Relaxed structures: F-43m YPtSb(110) on I-42d CuGaS2(101)

3 cells of YPtSb(110) on 3 of CuGaS2(101), with [001] along [11-1]; the film is strained by +4.2% and −2.0% in the plane and −0.5% along its normal. The learned potential PET-MAD placed the film on the substrate, for up to three pairs of terminations. DFT then relaxed up to 6 Å on each side of the interface, with the rest of the substrate held and the rest of the film rigid, and the same atoms of each slab alone.

The interface (30 Cu, 30 Ga, 30 Pt, 60 S, 30 Sb and 30 Y atoms), relaxed in r2SCAN+rVV10:
210
Lattice="-2.6528 5.8653 0 -13.2638 -5.8653 0 0 0 60.48" pbc="T T F"
S -12.258 1.563 7.562
S -6.952 1.563 7.562
S -1.647 1.563 7.562
Cu -13.337 -5.598 8.116
Cu -10.684 0.267 8.116
Cu -5.378 0.267 8.116
Cu -13.569 -3.011 8.768
Cu -8.263 -3.011 8.768
Cu -5.611 2.854 8.768
S -14.495 -0.915 9.068
S -9.19 -0.915 9.068
S -3.884 -0.915 9.068
Ga -13.179 0.956 9.519
Ga -7.873 0.956 9.519
Ga -2.568 0.956 9.519
S -11.903 -3.18 10.225
S -9.251 2.685 10.225
S -3.945 2.685 10.225
Ga -10.619 -1.379 10.814
Ga -5.313 -1.379 10.814
Ga -2.66 4.486 10.814
S -11.946 0.38 11.399
S -6.64 0.38 11.399
S -1.335 0.38 11.399
Cu -13.263 -3.727 11.976
Cu -10.61 2.138 11.976
Cu -5.305 2.138 11.976
S -14.588 -1.967 12.575
S -9.282 -1.967 12.575
S -6.629 3.899 12.575
Cu -13.264 -0.2 13.167
Cu -7.958 -0.2 13.167
Cu -2.653 -0.2 13.167
S -11.937 -4.301 13.756
S -9.285 1.565 13.756
S -3.979 1.565 13.756
Ga -10.611 -2.533 14.35
Ga -7.958 3.332 14.35
Ga -2.653 3.332 14.35
S -11.94 -0.767 14.941
S -6.634 -0.767 14.941
S -3.982 5.098 14.941
Ga -13.264 -4.866 15.533
Ga -10.611 0.999 15.533
Ga -5.306 0.999 15.533
S -9.285 -3.099 16.126
S -6.632 2.767 16.126
S -1.326 2.767 16.126
Cu -13.264 -1.333 16.716
Cu -7.958 -1.333 16.716
Cu -5.306 4.532 16.716
S -14.588 0.433 17.307
S -9.282 0.433 17.307
S -3.977 0.433 17.307
Cu -10.611 -3.666 17.899
Cu -7.958 2.199 17.899
Cu -2.653 2.199 17.899
S -11.937 -1.901 18.488
S -6.632 -1.901 18.488
S -3.979 3.964 18.488
Ga -10.611 -0.134 19.082
Ga -5.306 -0.134 19.082
Ga -2.653 5.732 19.082
S -11.94 1.633 19.673
S -6.634 1.633 19.673
S -1.329 1.633 19.673
Ga -13.264 -2.466 20.265
Ga -7.958 -2.466 20.265
Ga -5.306 3.399 20.265
S -14.59 -0.699 20.858
S -9.285 -0.699 20.858
S -3.979 -0.699 20.858
Cu -13.264 1.066 21.448
Cu -7.958 1.066 21.448
Cu -2.653 1.066 21.448
S -11.935 -3.033 22.039
S -9.282 2.832 22.039
S -3.977 2.832 22.039
Cu -10.611 -1.267 22.631
Cu -5.306 -1.267 22.631
Cu -2.653 4.599 22.631
S -11.937 0.499 23.22
S -6.632 0.499 23.22
S -1.326 0.499 23.22
Ga -13.264 -3.599 23.814
Ga -10.611 2.266 23.814
Ga -5.306 2.266 23.814
S -14.593 -1.833 24.405
S -9.287 -1.833 24.405
S -6.634 4.032 24.405
Ga -13.257 -0.08 24.99
Ga -7.973 -0.056 24.967
Ga -2.646 -0.063 25.019
S -11.938 -4.197 25.59
S -9.278 1.71 25.578
S -3.979 1.725 25.605
Cu -10.579 -2.47 26.158
Cu -7.953 3.467 26.19
Cu -2.596 3.472 26.237
S -11.883 -0.694 26.703
S -6.6 -0.576 26.699
S -4.028 5.195 26.815
Cu -10.651 1.114 27.294
Cu -5.423 1.271 27.336
Cu -13.187 -4.821 27.413
S -9.187 -2.909 27.895
S -14.508 -3.056 27.989
S -6.84 2.893 28.103
Ga -7.957 -1.049 28.439
Ga -13.168 -1.262 28.497
Ga -2.833 -1.22 28.581
S -9.443 0.524 29.118
S -14.311 0.579 29.07
S -4.081 0.652 29.081
Ga -10.168 -3.713 29.815
Ga -2.645 2.301 29.815
S -3.691 4.4 29.913
Ga -8.203 2.385 29.993
S -11.832 -1.992 30.31
S -6.77 -1.418 30.353
Y -9.453 -0.934 31.711
Y -5.076 0.573 31.717
Y -13.749 -3.122 32.016
Pt -3.492 3.258 32.045
Sb -11.168 1.802 32.05
Pt -7.77 1.404 32.186
Sb -6.24 3.722 32.176
Sb -15.155 -0.175 32.293
Pt -12.41 -0.566 32.358
Pt -8.875 -2.431 34.262
Pt -4.455 -0.578 34.35
Sb -2.92 1.846 34.305
Y -8.682 2.853 34.328
Pt -13.347 -4.492 34.434
Sb -11.72 -2.036 34.431
Sb -7.312 -0.109 34.366
Y -4.24 4.814 34.4
Y -13.113 0.977 34.488
Y -13.982 -2.995 36.684
Y -9.561 -1.039 36.684
Pt -12.412 -0.585 36.685
Sb -15.289 -0.089 36.685
Y -5.139 0.916 36.684
Pt -7.99 1.37 36.685
Sb -10.868 1.866 36.685
Pt -3.569 3.325 36.685
Sb -6.447 3.821 36.685
Pt -13.296 -4.495 38.995
Pt -8.875 -2.54 38.995
Sb -11.752 -2.045 38.995
Pt -4.454 -0.585 38.995
Sb -7.331 -0.089 38.995
Y -13.098 0.916 38.994
Sb -2.91 1.866 38.995
Y -8.677 2.871 38.994
Y -4.255 4.826 38.994
Y -13.982 -2.995 41.304
Y -9.561 -1.039 41.304
Pt -12.412 -0.585 41.305
Sb -15.289 -0.089 41.305
Y -5.139 0.916 41.304
Pt -7.99 1.37 41.305
Sb -10.868 1.866 41.305
Pt -3.569 3.325 41.305
Sb -6.447 3.821 41.305
Pt -13.296 -4.495 43.615
Pt -8.875 -2.54 43.615
Sb -11.752 -2.045 43.614
Pt -4.454 -0.585 43.615
Sb -7.331 -0.089 43.614
Y -13.098 0.916 43.614
Sb -2.91 1.866 43.614
Y -8.677 2.871 43.614
Y -4.255 4.826 43.614
Y -13.982 -2.995 45.924
Y -9.561 -1.039 45.924
Pt -12.412 -0.585 45.925
Sb -15.289 -0.089 45.924
Y -5.139 0.916 45.924
Pt -7.99 1.37 45.925
Sb -10.868 1.866 45.924
Pt -3.569 3.325 45.925
Sb -6.447 3.821 45.924
Pt -13.296 -4.495 48.234
Pt -8.875 -2.54 48.234
Sb -11.752 -2.045 48.234
Pt -4.454 -0.585 48.234
Sb -7.331 -0.089 48.234
Y -13.098 0.916 48.233
Sb -2.91 1.866 48.234
Y -8.677 2.871 48.233
Y -4.255 4.826 48.233
Y -13.993 -2.972 50.536
Y -9.572 -1.017 50.536
Pt -12.431 -0.547 50.55
Sb -15.286 -0.097 50.531
Y -5.15 0.938 50.536
Pt -8.009 1.408 50.55
Sb -10.865 1.859 50.531
Pt -3.588 3.363 50.55
Sb -6.444 3.814 50.531
Pt -13.329 -4.433 52.662
Pt -8.908 -2.478 52.662
Pt -4.486 -0.523 52.662
Y -13.101 0.919 52.817
Y -8.68 2.875 52.817
Y -4.259 4.83 52.817
Sb -11.752 -2.033 52.939
Sb -7.33 -0.078 52.939
Sb -2.909 1.877 52.939

The strained slab of F-43m YPtSb(110) alone (30 Pt, 30 Sb and 30 Y atoms), relaxed in r2SCAN+rVV10:
90
Lattice="-2.6528 5.8653 0 -13.2638 -5.8653 0 0 0 34.56" pbc="T T F"
Sb -15.28 -0.097 6.775
Sb -10.858 1.858 6.774
Sb -6.437 3.813 6.775
Y -13.961 -3.027 6.941
Y -9.539 -1.072 6.94
Y -5.118 0.883 6.941
Pt -12.385 -0.621 7.099
Pt -7.965 1.333 7.099
Pt -3.544 3.288 7.099
Pt -13.302 -4.487 9.222
Pt -8.88 -2.532 9.222
Sb -11.719 -2.119 9.2
Pt -4.459 -0.577 9.222
Sb -7.297 -0.164 9.2
Y -13.081 0.872 9.181
Sb -2.876 1.792 9.2
Y -8.66 2.827 9.181
Y -4.239 4.783 9.181
Y -13.964 -3.036 11.506
Y -9.542 -1.081 11.506
Pt -12.393 -0.626 11.507
Sb -15.271 -0.131 11.506
Y -5.121 0.874 11.506
Pt -7.972 1.329 11.507
Sb -10.85 1.824 11.506
Pt -3.551 3.284 11.507
Sb -6.428 3.779 11.506
Pt -13.278 -4.536 13.816
Pt -8.856 -2.581 13.816
Sb -11.734 -2.086 13.816
Pt -4.435 -0.626 13.816
Sb -7.313 -0.131 13.816
Y -13.079 0.874 13.816
Sb -2.891 1.824 13.816
Y -8.658 2.829 13.816
Y -4.237 4.785 13.816
Y -13.964 -3.036 16.125
Y -9.542 -1.081 16.125
Pt -12.393 -0.626 16.126
Sb -15.271 -0.131 16.126
Y -5.121 0.874 16.125
Pt -7.972 1.329 16.126
Sb -10.85 1.824 16.126
Pt -3.551 3.284 16.126
Sb -6.428 3.779 16.126
Pt -13.278 -4.536 18.436
Pt -8.856 -2.581 18.436
Sb -11.734 -2.086 18.436
Pt -4.435 -0.626 18.436
Sb -7.313 -0.131 18.436
Y -13.079 0.874 18.435
Sb -2.891 1.824 18.436
Y -8.658 2.829 18.435
Y -4.237 4.785 18.435
Y -13.964 -3.036 20.745
Y -9.542 -1.081 20.745
Pt -12.393 -0.626 20.746
Sb -15.271 -0.131 20.746
Y -5.121 0.874 20.745
Pt -7.972 1.329 20.746
Sb -10.85 1.824 20.746
Pt -3.551 3.284 20.746
Sb -6.428 3.779 20.746
Pt -13.278 -4.536 23.056
Pt -8.856 -2.581 23.056
Sb -11.734 -2.086 23.056
Pt -4.435 -0.626 23.056
Sb -7.313 -0.131 23.056
Y -13.079 0.874 23.055
Sb -2.891 1.824 23.056
Y -8.658 2.829 23.055
Y -4.237 4.785 23.055
Y -13.974 -3.014 25.357
Y -9.553 -1.059 25.357
Pt -12.412 -0.588 25.371
Sb -15.268 -0.138 25.353
Y -5.132 0.896 25.357
Pt -7.991 1.367 25.371
Sb -10.847 1.817 25.353
Pt -3.57 3.322 25.371
Sb -6.425 3.772 25.353
Pt -13.311 -4.474 27.484
Pt -8.889 -2.519 27.484
Pt -4.468 -0.564 27.484
Y -13.083 0.878 27.638
Y -8.662 2.833 27.638
Y -4.24 4.788 27.638
Sb -11.733 -2.075 27.761
Sb -7.312 -0.119 27.761
Sb -2.891 1.836 27.761

The interface (30 Cu, 30 Ga, 30 Pt, 60 S, 30 Sb and 30 Y atoms), relaxed in r2SCAN+rVV10:
210
Lattice="-2.6528 5.8653 0 -13.2638 -5.8653 0 0 0 60.48" pbc="T T F"
S -14.59 -0.834 7.58
S -9.284 -0.834 7.58
S -3.979 -0.834 7.58
S -11.998 -3.13 8.567
S -9.345 2.735 8.567
S -4.04 2.735 8.567
Ga -13.644 0.771 8.706
Ga -8.339 0.771 8.706
Ga -3.034 0.771 8.706
Ga -10.619 -1.472 9.26
Ga -5.313 -1.472 9.26
Ga -2.661 4.394 9.26
S -11.863 0.371 9.988
S -6.557 0.371 9.988
S -1.252 0.371 9.988
Cu -13.165 -3.69 10.448
Cu -10.512 2.175 10.448
Cu -5.207 2.175 10.448
S -14.603 -1.992 11.09
S -9.297 -1.992 11.09
S -6.644 3.873 11.09
Cu -13.297 -0.219 11.671
Cu -7.991 -0.219 11.671
Cu -2.686 -0.22 11.671
S -11.937 -4.296 12.283
S -9.284 1.569 12.283
S -3.979 1.569 12.283
Ga -10.611 -2.533 12.872
Ga -7.958 3.332 12.872
Ga -2.653 3.332 12.872
S -11.94 -0.767 13.464
S -6.634 -0.767 13.464
S -3.982 5.098 13.464
Ga -13.264 -4.866 14.055
Ga -10.611 0.999 14.055
Ga -5.306 0.999 14.055
S -9.285 -3.099 14.649
S -6.632 2.767 14.649
S -1.326 2.767 14.649
Cu -13.264 -1.333 15.238
Cu -7.958 -1.333 15.238
Cu -5.306 4.532 15.238
S -14.588 0.433 15.829
S -9.282 0.433 15.829
S -3.977 0.433 15.829
Cu -10.611 -3.666 16.421
Cu -7.958 2.199 16.421
Cu -2.653 2.199 16.421
S -11.937 -1.901 17.01
S -6.632 -1.901 17.01
S -3.979 3.964 17.01
Ga -10.611 -0.134 17.604
Ga -5.306 -0.134 17.604
Ga -2.653 5.732 17.604
S -11.94 1.633 18.195
S -6.634 1.633 18.195
S -1.329 1.633 18.195
Ga -13.264 -2.466 18.787
Ga -7.958 -2.466 18.787
Ga -5.306 3.399 18.787
S -14.59 -0.699 19.381
S -9.285 -0.699 19.381
S -3.979 -0.699 19.381
Cu -13.264 1.066 19.97
Cu -7.958 1.066 19.97
Cu -2.653 1.066 19.97
S -11.935 -3.033 20.561
S -9.282 2.832 20.561
S -3.977 2.832 20.561
Cu -10.611 -1.267 21.153
Cu -5.306 -1.267 21.153
Cu -2.653 4.599 21.153
S -11.937 0.499 21.742
S -6.632 0.499 21.742
S -1.326 0.499 21.742
Ga -13.264 -3.599 22.336
Ga -10.611 2.266 22.336
Ga -5.306 2.266 22.336
S -14.593 -1.833 22.927
S -9.287 -1.833 22.927
S -6.634 4.032 22.927
Ga -13.264 -0.067 23.519
Ga -7.958 -0.067 23.519
Ga -2.653 -0.067 23.519
S -11.937 -4.165 24.112
S -9.285 1.701 24.112
S -3.979 1.701 24.112
Cu -10.611 -2.4 24.702
Cu -7.958 3.466 24.702
Cu -2.653 3.466 24.702
S -6.581 -0.602 25.241
S -11.912 -0.621 25.289
S -3.99 5.269 25.358
Cu -5.315 1.173 25.876
Cu -13.175 -4.73 26.007
Cu -10.569 1.126 25.956
S -9.26 -2.955 26.419
S -14.556 -2.918 26.381
S -6.635 2.927 26.472
Ga -7.914 -1.229 26.955
Ga -13.294 -1.117 27.045
Ga -2.733 -1.125 27.121
S -11.693 -5.092 27.732
S -9.223 0.49 27.723
S -4.105 0.611 27.713
Ga -2.722 2.469 28.056
Ga -7.942 2.339 28.242
Ga -10.197 -3.228 28.575
S -6.698 -1.804 28.819
S -12.11 -1.766 28.864
Cu -0.201 0.222 28.888
S -3.998 4.155 28.885
Cu -5.458 0.097 29.524
Cu -10.045 -0.762 29.584
S -1.713 1.651 29.855
Cu -12.937 -3.445 30.036
Cu -8.556 -2.771 30.235
S -6.694 2.067 30.217
S -11.004 0.856 30.816
Cu -4.615 -1.759 31.111
Y -4.204 2.976 31.717
Y -12.871 -0.864 31.796
Y -8.621 1.088 31.922
Sb -11.61 -3.845 32.147
Pt -1.362 2.631 32.09
Pt -9.957 -1.535 32.185
Sb -2.872 -0.08 32.177
Pt -5.626 0.365 32.19
Sb -7.226 -1.824 32.269
Y -0.586 0.931 34.271
Sb -6.293 1.873 34.344
Sb -1.937 3.887 34.307
Pt -4.729 4.263 34.342
Y -9.39 -3.101 34.362
Y -4.939 -1.127 34.413
Sb -10.729 -0.121 34.366
Pt -13.614 0.346 34.352
Pt -9.185 2.338 34.385
Sb -11.618 -4.016 36.653
Sb -7.197 -2.061 36.653
Pt -10.074 -1.566 36.653
Y -12.925 -1.111 36.653
Sb -2.776 -0.106 36.653
Pt -5.653 0.389 36.653
Y -8.504 0.844 36.653
Pt -1.232 2.344 36.653
Y -4.083 2.799 36.653
Y -9.389 -3.066 38.962
Y -4.967 -1.111 38.962
Sb -10.734 -0.106 38.963
Pt -13.611 0.389 38.963
Y -0.546 0.844 38.962
Sb -6.313 1.849 38.963
Pt -9.19 2.344 38.963
Sb -1.891 3.804 38.963
Pt -4.769 4.299 38.963
Sb -11.618 -4.016 41.273
Sb -7.197 -2.061 41.273
Pt -10.074 -1.566 41.273
Y -12.925 -1.111 41.272
Sb -2.776 -0.106 41.273
Pt -5.653 0.389 41.273
Y -8.504 0.844 41.272
Pt -1.232 2.344 41.273
Y -4.083 2.799 41.272
Y -9.389 -3.066 43.582
Y -4.967 -1.111 43.582
Sb -10.734 -0.106 43.583
Pt -13.611 0.389 43.583
Y -0.546 0.844 43.582
Sb -6.313 1.849 43.583
Pt -9.19 2.344 43.583
Sb -1.891 3.804 43.583
Pt -4.769 4.299 43.583
Sb -11.618 -4.016 45.893
Sb -7.197 -2.061 45.893
Pt -10.074 -1.566 45.893
Y -12.925 -1.111 45.892
Sb -2.776 -0.106 45.893
Pt -5.653 0.389 45.893
Y -8.504 0.844 45.892
Pt -1.232 2.344 45.893
Y -4.083 2.799 45.892
Y -9.389 -3.066 48.202
Y -4.967 -1.111 48.202
Sb -10.734 -0.106 48.202
Pt -13.611 0.389 48.203
Y -0.546 0.844 48.202
Sb -6.313 1.849 48.202
Pt -9.19 2.344 48.203
Sb -1.891 3.804 48.202
Pt -4.769 4.299 48.203
Sb -11.621 -4.009 50.5
Sb -7.2 -2.054 50.5
Pt -10.056 -1.604 50.518
Y -12.915 -1.133 50.504
Sb -2.779 -0.099 50.5
Pt -5.634 0.351 50.518
Y -8.493 0.822 50.504
Pt -1.213 2.306 50.518
Y -4.072 2.777 50.504
Pt -13.579 0.327 52.631
Pt -9.157 2.282 52.631
Pt -4.736 4.237 52.631
Y -9.385 -3.07 52.785
Y -4.964 -1.115 52.785
Y -0.542 0.84 52.785
Sb -10.735 -0.117 52.907
Sb -6.313 1.838 52.907
Sb -1.892 3.793 52.907
